Relaxed structures from a DFT study of these cases:
- solid Hf(C7H15N2O)4 (C7H15N2O has SMILES CCN(C)C([O-])=NC(C)C); molecular crystal, 4 formula units per primitive cell
- gaseous Hf(C7H15N2O)4 (C7H15N2O has SMILES CCN(C)C([O-])=NC(C)C); 4 formula units per primitive cell

They can include metastable forms, forms that only their symmetry keeps from distorting, and reference structures, such as a clean host or a free molecule. Many lattices were held, and may come from another functional.

The crystal (Hf(C7H15N2O)4), relaxed in rev-vdW-DF2 with the lattice free:
{"group": "P2_1/c", "cell": {"a": 11.111, "b": 19.379, "c": 17.785, "beta": 116.88}, "sites": [["C", "4e", 0.0218, 0.6886, 0.3182], ["C", "4e", 0.0423, 0.1288, 0.1559], ["C", "4e", 0.0672, 0.58, 0.9914], ["C", "4e", 0.0696, 0.1048, 0.657], ["C", "4e", 0.0843, 0.2399, 0.4471], ["C", "4e", 0.108, 0.2464, 0.3188], ["C", "4e", 0.1135, 0.0453, 0.7914], ["C", "4e", 0.1155, 0.517, 0.8881], ["C", "4e", 0.1166, 0.747, 0.6888], ["C", "4e", 0.1208, 0.728, 0.3964], ["C", "4e", 0.1565, 0.0688, 0.882], ["C", "4e", 0.2007, 0.5398, 0.6431], ["C", "4e", 0.2012, 0.515, 0.2891], ["C", "4e", 0.2155, 0.7047, 0.1777], ["C", "4e", 0.2198, 0.5594, 0.8743], ["C", "4e", 0.2842, 0.6007, 0.6386], ["C", "4e", 0.3449, 0.0603, 0.6138], ["C", "4e", 0.3639, 0.1331, 0.0987], ["C", "4e", 0.3642, 0.1935, 0.2195], ["C", "4e", 0.3788, 0.5615, 0.5454], ["C", "4e", 0.3896, 0.1235, 0.3952], ["C", "4e", 0.4505, 0.7242, 0.0514], ["C", "4e", 0.46, 0.1027, 0.6809], ["C", "4e", 0.4743, 0.116, 0.8228], ["C", "4e", 0.4784, 0.174, 0.3757], ["C", "4e", 0.4854, 0.1426, 0.0814], ["C", "4e", 0.4885, 0.081, 0.2395], ["C", "4e", 0.4979, 0.6606, 0.8607], ["H", "4e", 0.0083, 0.0269, 0.7674], ["H", "4e", 0.016, 0.102, 0.4994], ["H", "4e", 0.0261, 0.2113, 0.4729], ["H", "4e", 0.0363, 0.5932, 0.3871], ["H", "4e", 0.0613, 0.0187, 0.3354], ["H", "4e", 0.0671, 0.7492, 0.4303], ["H", "4e", 0.0772, 0.6659, 0.2859], ["H", "4e", 0.0858, 0.205, 0.9641], ["H", "4e", 0.0971, 0.1136, 0.8835], ["H", "4e", 0.0995, 0.1489, 0.1237], ["H", "4e", 0.1055, 0.5338, 0.031], ["H", "4e", 0.1099, 0.5586, 0.6466], ["H", "4e", 0.1121, 0.0993, 0.2117], ["H", "4e", 0.1228, 0.6948, 0.665], ["H", "4e", 0.14, 0.0264, 0.9176], ["H", "4e", 0.1439, 0.7409, 0.7559], ["H", "4e", 0.1492, 0.6187, 0.0117], ["H", "4e", 0.1665, 0.0158, 0.4443], ["H", "4e", 0.1667, 0.5064, 0.587], ["H", "4e", 0.1673, 0.7283, 0.8794], ["H", "4e", 0.1692, 0.5329, 0.2239], ["H", "4e", 0.1708, 0.593, 0.8184], ["H", "4e", 0.1883, 0.2207, 0.4774], ["H", "4e", 0.1959, 0.559, 0.3268], ["H", "4e", 0.1962, 0.7014, 0.1114], ["H", "4e", 0.2023, 0.6937, 0.4389], ["H", "4e", 0.208, 0.6524, 0.1995], ["H", "4e", 0.2212, 0.6336, 0.5836], ["H", "4e", 0.2582, 0.0941, 0.5773], ["H", "4e", 0.2585, 0.5076, 0.699], ["H", "4e", 0.2632, 0.0841, 0.9127], ["H", "4e", 0.2779, 0.5925, 0.9293], ["H", "4e", 0.2884, 0.1732, 0.0666], ["H", "4e", 0.2916, 0.5254, 0.865], ["H", "4e", 0.297, 0.5233, 0.5214], ["H", "4e", 0.3071, 0.0022, 0.8148], ["H", "4e", 0.3113, 0.0197, 0.6434], ["H", "4e", 0.3151, 0.6336, 0.6946], ["H", "4e", 0.3161, 0.0826, 0.0748], ["H", "4e", 0.3188, 0.1523, 0.4112], ["H", "4e", 0.3199, 0.7232, 0.2145], ["H", "4e", 0.3294, 0.0907, 0.3402], ["H", "4e", 0.3487, 0.6064, 0.5024], ["H", "4e", 0.3787, 0.0357, 0.5706], ["H", "4e", 0.3856, 0.7403, 0.5652], ["H", "4e", 0.3867, 0.696, 0.993], ["H", "4e", 0.4037, 0.5952, 0.2317], ["H", "4e", 0.4113, 0.6899, 0.814], ["H", "4e", 0.4177, 0.1969, 0.6081], ["H", "4e", 0.4393, 0.6013, 0.3894], ["H", "4e", 0.4418, 0.6444, 0.1308], ["H", "4e", 0.4517, 0.0897, 0.4488], ["H", "4e", 0.4526, 0.142, 0.0131], ["H", "4e", 0.4538, 0.5671, 0.7865], ["H", "4e", 0.4629, 0.064, 0.2894], ["H", "4e", 0.4649, 0.6925, 0.3935], ["H", "4e", 0.4691, 0.5383, 0.5454], ["H", "4e", 0.4695, 0.6397, 0.908], ["H", "4e", 0.4736, 0.0365, 0.1978], ["H", "4e", 0.4754, 0.2449, 0.9588], ["Hf", "4e", 0.2561, 0.1961, 0.7541], ["N", "4e", 0.0196, 0.5602, 0.9029], ["N", "4e", 0.0248, 0.2299, 0.3557], ["N", "4e", 0.0837, 0.2342, 0.24], ["N", "4e", 0.121, 0.1028, 0.7406], ["N", "4e", 0.3984, 0.2127, 0.2985], ["N", "4e", 0.3998, 0.1363, 0.189], ["N", "4e", 0.4059, 0.5805, 0.631], ["N", "4e", 0.4175, 0.1305, 0.7414], ["O", "4e", 0.1138, 0.1568, 0.6295], ["O", "4e", 0.2219, 0.2221, 0.864], ["O", "4e", 0.2816, 0.2375, 0.1638], ["O", "4e", 0.4064, 0.1372, 0.862]]}

A free molecule (28 C, 60 H, 1 Hf, 8 N and 4 O atoms), relaxed in rev-vdW-DF2:
101
pbc="F F F"
H 4.475 -0.334 -1.042
H 5.705 -1.12 -0.011
H 4.928 0.409 0.515
H -1.49 -1.208 -4.63
H -2.27 -2.794 -4.773
H -0.493 -2.689 -4.803
H 0.768 4.442 -1.271
H -0.232 5.377 -2.419
H 0.745 3.987 -2.996
H -2.763 -0.73 3.174
H -2.963 0.137 4.733
H -1.883 -1.289 4.619
H 5.249 -3.493 2.876
H 5.88 -3.003 1.289
H 4.393 -3.974 1.385
H -4.022 -2.242 -1.798
H -4.421 -3.957 -2.087
H -4.134 -2.871 -3.464
H -3.555 4.689 -1.962
H -2.446 5.64 -2.978
H -3.694 4.632 -3.742
H 0.537 -0.828 5.459
H 1.335 0.637 6.093
H 1.524 0.184 4.375
H 1.336 -2.342 3.347
H 0.689 -3.992 3.117
H -0.303 -2.56 2.692
H -0.671 -3.494 0.385
H 0.345 -4.921 0.77
H 0.716 -3.906 -0.657
H 1.144 1.441 -3.66
H 2.553 0.54 -4.294
H 2.364 0.82 -2.53
H 2.56 -1.791 -2.219
H 2.706 -1.989 -3.991
H 1.423 -2.849 -3.092
H -3.585 0.678 -2.353
H -4.943 0.884 -1.206
H -3.629 -0.289 -0.864
H -3.291 0.787 1.405
H -4.548 2.015 1.053
H -2.898 2.524 1.516
H 3.009 1.728 1.798
H 2.793 3.484 2.058
H 2.141 2.691 0.585
H 0.524 4.427 2.698
H -0.886 3.336 2.835
H -0.196 3.696 1.233
H 4.696 -1.102 2.48
H 3.216 -2.059 2.544
H -2.036 -3.66 -1.337
H -2.13 -4.386 -2.956
H -2.575 2.551 -2.898
H -1.49 3.491 -3.924
H -1.117 1.049 5.717
H -0.144 2.091 4.691
H 2.26 -3.451 1.247
H 0.542 -0.848 -4.326
H -3.303 2.762 -0.928
H 1.278 2.195 3.47
O 2.215 0.099 -0.298
O -1.375 -1.467 -0.817
O 0.493 2.039 -0.947
O -1.188 -0.447 1.644
N 3.731 -1.356 0.64
N -1.441 -2.424 -2.9
N -1.017 3.513 -1.883
N -1.162 0.51 3.725
N 1.313 -1.658 0.688
N 0.077 -0.629 -2.266
N -1.632 1.517 -0.64
N 0.365 1.102 1.9
C 4.764 -0.552 -0.008
C -1.405 -2.267 -4.346
C 0.131 4.372 -2.16
C -2.253 -0.396 4.081
C 4.958 -3.163 1.867
C -3.812 -3.109 -2.438
C -2.983 4.683 -2.902
C 0.817 0.21 5.22
C 0.716 -2.975 2.692
C 0.354 -3.889 0.384
C 1.83 0.602 -3.464
C 1.992 -1.907 -3.155
C -3.86 0.701 -1.285
C -3.477 1.774 0.957
C 2.316 2.573 1.662
C 0.055 3.516 2.29
C 4.121 -1.889 1.95
C -2.329 -3.467 -2.376
C -2.023 3.497 -2.951
C -0.417 1.042 4.868
C 1.25 -3.001 1.254
C 1.052 -0.71 -3.357
C -3.065 1.763 -0.521
C 1.004 2.316 2.406
C 2.419 -1.002 0.372
C -0.897 -1.508 -2.034
C -0.753 2.357 -1.162
C -0.636 0.421 2.454
Hf 0.028 0.059 -0.095

A free molecule (28 C, 60 H, 1 Hf, 8 N and 4 O atoms), relaxed in rev-vdW-DF2:
101
pbc="F F F"
H 4.891 -0.449 -0.269
H 4.333 0.393 -1.731
H 5.452 -0.995 -1.886
H -1.858 3.402 -3.157
H -3.004 2.788 -4.362
H -1.257 2.746 -4.715
H 1.465 3.348 2.878
H 0.621 4.904 3.141
H 1.357 4.521 1.548
H -2.709 -2.879 1.937
H -2.252 -4.171 3.086
H -1.894 -4.351 1.339
H 4.671 -2.604 0.803
H 4.088 -4.259 0.502
H 2.92 -2.941 0.811
H -4.417 0.429 -2.145
H -5.12 -0.102 -3.696
H -4.749 1.618 -3.434
H -0.285 5.423 0.022
H -1.26 4.04 -0.538
H -2.046 5.604 -0.169
H 1.103 -4.715 4.814
H -0.646 -4.392 4.808
H 0.501 -3.04 4.965
H 1.228 -4.132 -0.524
H 0.256 -4.819 -1.857
H -0.494 -3.704 -0.675
H -1.324 -2.202 -2.497
H -0.606 -3.301 -3.721
H -0.196 -1.56 -3.721
H 1.359 3.732 -1.013
H 2.487 3.692 -2.399
H 2.437 2.338 -1.22
H 2.025 0.722 -3.244
H 2.07 2.12 -4.359
H 0.652 1.033 -4.337
H -3.382 2.886 0.043
H -4.711 2.022 0.869
H -3.639 1.158 -0.277
H -3.182 -0.593 1.461
H -4.196 0.284 2.653
H -2.502 -0.131 3.044
H 3.376 -0.722 2.02
H 3.319 0.025 3.643
H 2.56 0.839 2.235
H 1.146 0.059 4.973
H -0.345 -0.607 4.246
H 0.34 0.92 3.629
H 3.044 -3.573 -1.636
H 4.75 -3.135 -1.67
H -2.662 -0.66 -3.503
H -3.007 0.399 -4.887
H -1.437 5.314 2.273
H -2.476 4.02 1.685
H 1.352 -3.5 2.618
H 0.238 -4.859 2.482
H 1.633 -2.934 -2.762
H 0.212 3.194 -3.132
H -2.761 2.271 2.451
H 1.706 -1.82 3.481
O 2.207 0.159 -0.514
O -1.649 0.012 -1.449
O 0.807 1.845 1.048
O -1.128 -1.616 0.626
N 3.469 -1.51 -1.49
N -1.991 1.3 -3.314
N -0.465 3.491 2.055
N -0.667 -2.98 2.42
N 1.034 -1.524 -1.327
N -0.125 1.588 -1.782
N -1.355 1.409 1.153
N 0.687 -1.066 1.773
C 4.597 -0.59 -1.325
C -2.012 2.624 -3.917
C 0.816 4.101 2.415
C -1.95 -3.63 2.177
C 3.875 -3.193 0.323
C -4.402 0.592 -3.231
C -1.25 4.908 0.141
C 0.33 -4.008 4.473
C 0.422 -3.918 -1.244
C -0.418 -2.426 -3.078
C 1.831 3.078 -1.76
C 1.418 1.515 -3.707
C -3.675 1.93 0.504
C -3.181 0.186 2.237
C 2.755 -0.132 2.71
C 0.594 -0.074 4.027
C 3.789 -2.912 -1.18
C -3 0.345 -3.783
C -1.475 4.453 1.586
C 0.372 -3.865 2.953
C 0.752 -2.708 -2.131
C 0.772 2.39 -2.623
C -2.726 1.521 1.638
C 1.442 -0.855 3.012
C 2.23 -0.996 -1.122
C -1.242 0.997 -2.206
C -0.374 2.255 1.422
C -0.346 -1.892 1.633
Hf 0.053 0.105 -0.067
